Relaxed surfaces of BiLiSnS4 (P4/nnc)

Miller indices refer to the conventional cell with roughly a = 7.1 Å, c = 13.0 Å. A slab's termination, or an adsorbate's site, needn't be the most stable one. Unless it was free, the lattice is the bulk crystal's, which may come from another functional.

A (100) slab (8 Bi, 8 Li, 32 S and 8 Sn atoms), relaxed in r2SCAN+rVV10 with the first 20 atoms held:
56
Lattice="7.2066 0 0 0 12.9901 0 0 0 28.0423" pbc="T T F"
Sn 5.405 0 12.219
Bi 1.802 0.41 12.219
Li 5.405 3.248 12.219
Bi 1.802 6.085 12.219
Sn 5.405 6.495 12.219
Li 5.405 9.743 12.219
S 6.791 1.563 13.428
S 4.019 4.932 13.428
S 6.614 8.058 13.606
S 4.196 11.427 13.606
S 3.01 1.563 14.437
S 0.593 4.932 14.437
S 3.188 8.058 14.614
S 0.415 11.427 14.614
Sn 1.802 0 15.823
Li 1.802 3.248 15.823
Sn 1.802 6.495 15.823
Bi 5.405 6.905 15.823
Li 1.802 9.743 15.823
Bi 5.405 12.58 15.823
S 3.361 1.431 7.204
S 0.242 5.064 7.204
S 3.528 7.668 7.17
S 0.075 11.817 7.17
Li 1.802 9.743 7.981
Sn 1.798 0.048 8.313
Sn 1.805 6.447 8.313
Li 1.802 3.248 8.416
Bi 5.464 6.536 8.743
Bi 5.346 12.949 8.743
S 0.362 8.148 9.299
S 3.241 11.337 9.299
S 0.679 1.559 9.895
S 2.924 4.936 9.895
S 4.182 8.007 10.852
S 6.628 11.478 10.852
S 4.009 1.534 11
S 6.801 4.962 11
S 0.405 8.029 17.043
S 3.198 11.457 17.043
S 0.579 1.512 17.19
S 3.025 4.983 17.19
S 4.282 8.054 18.147
S 6.528 11.431 18.147
S 3.965 1.653 18.743
S 6.845 4.842 18.743
Bi 1.861 0.041 19.299
Bi 1.742 6.454 19.299
Li 5.405 9.743 19.626
Sn 5.402 6.543 19.73
Sn 5.408 12.942 19.73
Li 5.405 3.248 20.061
S 6.965 7.926 20.838
S 3.845 11.559 20.838
S 7.131 1.173 20.872
S 3.679 5.322 20.872

A (110) slab (12 Bi, 12 Li, 48 S and 12 Sn atoms), relaxed in r2SCAN+rVV10 with the first 40 atoms held:
84
Lattice="10.1916 0 0 0 12.9901 0 0 0 29.7474" pbc="T T F"
S 2.673 1.563 11.613
S 7.518 4.932 11.613
S 2.422 8.058 11.613
S 7.769 11.427 11.613
Bi 5.096 0.41 12.326
Bi 5.096 6.085 12.326
Bi 0 6.905 12.326
Bi 0 12.58 12.326
S 7.518 1.563 13.039
S 2.673 4.932 13.039
S 7.769 8.058 13.039
S 2.422 11.427 13.039
S 4.383 1.563 14.748
S 5.809 4.932 14.748
S 0.713 8.058 14.748
S 9.479 11.427 14.748
Sn 2.548 0 14.874
Sn 7.644 0 14.874
Li 2.548 3.248 14.874
Li 7.644 3.248 14.874
Sn 2.548 6.495 14.874
Sn 7.644 6.495 14.874
Li 2.548 9.743 14.874
Li 7.644 9.743 14.874
S 0.713 1.563 14.999
S 9.479 4.932 14.999
S 4.383 8.058 14.999
S 5.809 11.427 14.999
S 7.769 1.563 16.709
S 2.422 4.932 16.709
S 7.518 8.058 16.709
S 2.673 11.427 16.709
Bi 0 0.41 17.422
Bi 0 6.085 17.422
Bi 5.096 6.905 17.422
Bi 5.096 12.58 17.422
S 2.422 1.563 18.135
S 7.769 4.932 18.135
S 2.673 8.058 18.135
S 7.518 11.427 18.135
S 2.713 1.549 7.807
S 7.811 5.036 7.829
S 2.383 8.044 7.807
S 7.477 11.531 7.829
Bi 5.106 0.104 7.864
Bi 10.182 6.599 7.864
S 1.025 5.128 9.648
S 4.071 11.623 9.648
Sn 2.067 0.222 9.662
Li 2.757 3.215 9.689
Li 8.063 3.358 9.7
Sn 7.133 6.349 9.668
Sn 3.029 6.717 9.662
Li 2.339 9.71 9.689
Li 7.225 9.853 9.7
Sn 8.154 12.845 9.668
S 6.188 1.492 9.782
S 9.1 7.987 9.782
S 9.783 1.59 9.919
S 4.551 4.852 9.93
S 5.504 8.085 9.919
S 0.545 11.347 9.93
S 9.647 1.643 19.818
S 4.687 4.905 19.829
S 5.641 8.139 19.818
S 0.408 11.4 19.829
Li 2.967 3.137 20.047
S 1.092 5.003 19.966
Li 2.129 9.632 20.047
S 4.004 11.498 19.966
Sn 2.037 0.146 20.079
S 6.121 1.367 20.099
Li 7.853 3.28 20.058
Sn 7.163 6.273 20.086
Sn 3.059 6.641 20.079
S 9.167 7.862 20.099
Li 7.435 9.775 20.058
Sn 8.125 12.768 20.086
S 2.715 1.459 21.919
S 7.809 4.946 21.94
Bi 0.01 6.391 21.883
S 2.381 7.954 21.919
S 7.478 11.441 21.94
Bi 5.086 12.886 21.883

A (103) slab (12 Bi, 12 Li, 48 S and 12 Sn atoms), relaxed in r2SCAN+rVV10 with the first 30 atoms held:
84
Lattice="7.2066 0 0 0 25.2221 0 0 0 25.5947" pbc="T T F"
Li 5.405 3.473 10.942
Li 1.802 16.084 10.942
S 3.188 6.394 11.153
S 4.019 19.005 11.153
Bi 5.405 8.023 11.518
Bi 1.802 20.635 11.518
S 6.614 5.529 11.672
S 0.593 18.14 11.672
Sn 1.802 8.235 11.869
Sn 5.405 20.846 11.869
S 6.791 11.092 11.976
S 0.415 23.703 11.976
S 3.01 10.228 12.495
S 4.196 22.839 12.495
Li 1.802 0.385 12.797
Li 5.405 12.996 12.797
S 4.196 3.153 13.1
S 3.01 15.764 13.1
S 0.415 2.289 13.619
S 6.791 14.9 13.619
Sn 5.405 5.146 13.725
Sn 1.802 17.757 13.725
S 0.593 7.851 13.923
S 6.614 20.462 13.923
Bi 1.802 5.357 14.077
Bi 5.405 17.968 14.077
S 4.019 6.987 14.442
S 3.188 19.598 14.442
Li 1.802 9.907 14.653
Li 5.405 22.518 14.653
S 4.997 0.74 7.306
S 2.325 13.385 7.294
S 0.871 3.918 7.598
S 6.476 16.565 7.648
Sn 6.219 2.616 8.216
S 6.399 11.857 8.216
Li 0.938 21.973 8.159
S 0.81 24.359 8.247
Sn 1.106 15.219 8.27
Bi 2.756 1.899 8.425
Bi 4.556 14.414 8.484
S 4.271 3.955 8.803
S 3.038 16.557 8.909
S 3.028 21.806 9.347
S 4.151 9.141 9.396
Li 5.915 18.307 9.47
Li 1.252 6.039 9.563
S 0.375 8.371 9.919
S 6.832 20.806 9.863
Bi 1.217 11.863 9.96
Bi 5.965 24.584 9.978
Sn 5.101 11.162 10.154
Sn 2.168 23.856 10.257
S 6.957 1.711 10.376
S 0.338 14.306 10.412
S 3.381 0.661 10.794
S 3.864 13.19 10.772
S 3.343 0.19 14.822
S 3.825 12.719 14.8
S 0.249 11.669 15.219
S 6.868 24.297 15.183
Sn 5.039 14.747 15.337
Sn 2.106 2.219 15.441
Bi 5.99 1.518 15.635
Bi 1.242 14.019 15.617
S 6.832 5.009 15.676
S 0.375 17.797 15.732
Li 5.955 7.341 16.032
Li 1.292 20.295 16.125
S 3.056 4.24 16.198
S 4.178 16.797 16.248
S 4.169 22.046 16.685
S 2.935 9.426 16.792
Bi 2.65 24.189 17.111
Bi 4.45 11.481 17.17
S 6.396 14.244 17.348
Sn 6.1 23.383 17.325
S 0.808 1.524 17.379
Sn 0.988 10.764 17.378
Li 6.269 16.63 17.436
S 0.731 22.038 17.947
S 6.335 9.462 17.996
S 2.209 12.641 18.289
S 4.882 25.217 18.3

A (101) slab (8 Bi, 8 Li, 32 S and 8 Sn atoms), relaxed in r2SCAN+rVV10 with the first 22 atoms held:
56
Lattice="7.2066 0 0 0 14.8552 0 0 0 27.8531" pbc="T T F"
S 4.196 3.348 11.897
S 3.01 10.776 11.897
Bi 1.802 0.951 12.152
Bi 5.405 8.379 12.152
Sn 5.405 1.309 12.351
Sn 1.802 8.737 12.351
S 3.188 6.784 12.65
S 4.019 14.212 12.65
S 6.614 6.295 13.532
S 0.593 13.723 13.532
Li 5.405 4.149 13.927
Li 1.802 11.577 13.927
S 6.614 2.003 14.321
S 0.593 9.431 14.321
S 3.188 1.514 15.203
S 4.019 8.942 15.203
Sn 5.405 6.989 15.502
Sn 1.802 14.417 15.502
Bi 1.802 7.347 15.701
Bi 5.405 14.775 15.701
S 4.196 4.95 15.956
S 3.01 12.378 15.956
S 0.53 6.133 7.274
S 6.848 10.229 7.355
Bi 7.038 3.927 8.037
Li 6.258 7.879 7.967
S 4.511 4.638 8.315
S 3.502 12.32 8.538
Sn 5.181 10.689 9.011
Li 1.846 6.409 9.34
Bi 1.473 10.621 9.417
S 4.332 8.449 9.538
S 2.929 0.803 9.566
Sn 3.256 3.141 9.676
Li 4.813 13.807 10.23
S 1.161 4.221 10.303
S 6.838 0.751 10.535
S 0.403 8.088 10.5
S 6.633 11.669 10.718
S 0.574 4.057 17.136
S 0.368 0.12 17.319
S 6.803 7.639 17.353
S 6.046 11.505 17.55
Li 2.394 1.919 17.623
Sn 3.95 12.585 18.177
S 4.278 0.068 18.287
S 2.874 7.277 18.315
Bi 5.734 5.105 18.436
Li 5.361 9.317 18.513
Sn 2.026 5.037 18.842
S 3.704 3.406 19.315
S 2.695 11.088 19.538
Bi 0.169 11.799 19.816
Li 0.948 7.847 19.886
S 0.359 5.498 20.498
S 6.676 9.593 20.579
